Relaxed structures: In0.5625Ga0.4375As/In0.25Al0.75As0.5625Sb0.4375 on InP(001)

Each layer is strained to the substrate's lattice, and an alloy is one quasirandom cell.

A superlattice of the two layers (Al17As39Ga11In20Sb9), relaxed in r2SCAN:
96
Lattice="8.3226 0 0 0 8.3226 0 0 0 35.8951" pbc="T T T"
Ga 4.222 4.179 0.74
In 4.191 8.279 0.704
In 8.286 0.018 0.769
In 8.268 4.135 0.794
As 2.189 4.227 2.147
As 6.137 4.166 2.296
As 2.094 8.236 2.285
As 6.219 8.32 2.391
Ga 2.097 6.18 3.645
In 2.114 2.123 3.717
Ga 6.201 2.125 3.711
Ga 6.22 6.202 3.699
As 0.005 6.142 5.028
As 8.211 2.179 5.139
As 4.15 6.153 5.061
As 4.269 2.171 5.206
Ga 4.193 4.208 6.577
Ga 8.286 4.199 6.554
In 4.192 8.278 6.597
In 8.283 8.287 6.58
As 2.076 4.17 7.889
As 6.244 4.27 8.005
As 2.083 0.009 8.096
As 6.231 8.218 8.21
In 2.105 2.15 9.574
In 6.227 2.139 9.583
In 2.104 6.191 9.571
Ga 6.233 6.187 9.574
As 8.224 6.23 10.996
As 0.01 2.079 11.12
As 4.274 6.14 11.083
As 4.162 2.188 11.204
Ga 4.202 4.202 12.612
In 8.306 4.199 12.614
In 4.203 8.288 12.632
In 8.282 8.274 12.641
As 2.186 4.278 14.034
As 6.159 4.164 14.111
As 2.085 8.2 14.177
As 6.239 0.006 14.292
In 2.089 2.124 15.544
Ga 6.23 2.157 15.569
Ga 2.112 6.186 15.585
Ga 6.222 6.174 15.553
As 8.301 6.108 16.914
As 4.259 2.212 17.025
As 8.224 2.206 17.016
As 4.192 6.133 16.975
In 4.271 0.008 18.41
In 8.206 8.287 18.396
Al 4.197 4.178 18.496
Al 8.292 4.193 18.476
As 2.076 4.233 19.834
As 6.253 4.168 19.921
Sb 2.08 8.245 20.042
As 6.237 0.009 20.118
Al 6.248 2.133 21.403
Al 6.187 6.2 21.358
In 2.045 2.221 21.545
Al 2.16 6.071 21.472
As 4.219 6.104 22.829
As 4.301 2.195 22.891
As 8.153 2.11 22.987
Sb 8.288 6.221 22.968
Al 4.293 4.16 24.342
In 4.24 8.302 24.325
Al 8.194 0.119 24.452
Al 8.18 4.054 24.468
Sb 2.111 4.121 25.858
As 6.2 4.137 25.896
As 6.285 0.035 26.001
Sb 2.017 0.055 25.994
Al 6.255 6.204 27.257
Al 6.169 2.137 27.378
Al 2.053 6.203 27.462
Al 2.201 2.14 27.589
As 4.248 2.221 28.929
Sb 4.227 6.147 28.918
Sb 8.283 2.185 28.995
Sb 8.24 6.121 28.979
In 4.289 0.113 30.458
Al 4.214 4.073 30.561
Al 8.283 4.158 30.728
In 8.173 8.307 30.656
As 2.138 4.187 31.962
As 6.19 4.11 32.098
Sb 2.149 8.251 32.159
As 6.144 0.041 32.301
Al 6.099 6.187 33.488
Al 6.198 2.126 33.647
Al 2.257 6.055 33.56
In 2.095 2.201 33.705
Sb 8.316 6.209 34.897
As 8.194 2.101 35.083
As 4.208 6.098 35.067
As 4.266 2.194 35.19
